Relaxed crystal structures

SrPd2Cd2 (I4/mmm), relaxed in r2SCAN:
{"group": "I4/mmm", "cell": {"a": 4.769, "c": 10.317}, "sites": [["Sr", "2a", 0, 0, 0], ["Pd", "4d", 0, 0.5, 0.25], ["Cd", "4e", 0, 0, 0.3659]]}

SrPd2Be2 (I4/mmm), relaxed in PBEsol:
{"group": "I4/mmm", "cell": {"a": 4.086, "c": 9.937}, "sites": [["Sr", "2a", 0, 0, 0], ["Be", "4d", 0, 0.5, 0.25], ["Pd", "4e", 0, 0, 0.3536]]}

SrPd2In2 (I4/mmm), relaxed in PBEsol:
{"group": "I4/mmm", "cell": {"a": 4.833, "c": 10.06}, "sites": [["Sr", "2a", 0, 0, 0], ["Pd", "4d", 0, 0.5, 0.25], ["In", "4e", 0, 0, 0.3569]]}
